Relaxed surfaces of CTi2 (Pn-3m)

Miller indices refer to the conventional cell with roughly a = 4.7 Å. A slab's termination, or an adsorbate's site, needn't be the most stable one. Unless it was free, the lattice is the bulk crystal's, which may come from another functional.

A (310) slab (16 C and 32 Ti atoms), relaxed in r2SCAN with the first 18 atoms held:
48
Lattice="4.5518 0 0 0 14.3941 0 0 0 25.4956" pbc="T T F"
Ti 0 1.439 10.949
C 1.138 5.038 10.949
Ti 0 8.636 10.949
C 3.414 12.235 10.949
Ti 2.276 6.477 11.668
Ti 2.276 13.674 11.668
C 1.138 0.72 12.388
Ti 0 4.318 12.388
C 3.414 7.917 12.388
Ti 0 11.515 12.388
Ti 2.276 2.159 13.108
Ti 2.276 9.356 13.108
Ti 0 0 13.827
C 3.414 3.599 13.827
Ti 0 7.197 13.827
C 1.138 10.796 13.827
Ti 2.276 5.038 14.547
Ti 2.276 12.235 14.547
Ti 2.303 1.426 8.788
C 2.586 3.374 8.843
Ti 2.249 8.623 8.788
C 1.965 10.571 8.843
Ti 2.391 5.336 8.951
Ti 2.161 12.533 8.951
Ti 0.12 3.648 9.34
Ti 4.432 10.845 9.34
Ti 0.275 6.456 9.646
Ti 4.277 13.653 9.646
C 2.94 7.096 9.78
C 1.612 14.293 9.78
Ti 2.331 3.382 10.915
Ti 2.221 10.579 10.915
Ti 0.085 2.846 15.167
Ti 4.466 10.043 15.167
C 4.52 0.713 15.878
C 0.032 7.91 15.878
Ti 2.239 0.579 16.05
Ti 2.313 7.776 16.05
Ti 0.044 5.822 16.312
Ti 4.508 13.019 16.312
C 2.315 5.777 16.586
C 2.236 12.974 16.586
Ti 2.291 3.783 17.075
Ti 2.261 10.98 17.075
Ti 4.542 1.75 17.594
C 2.215 1.865 17.631
Ti 0.009 8.947 17.594
C 2.337 9.062 17.631
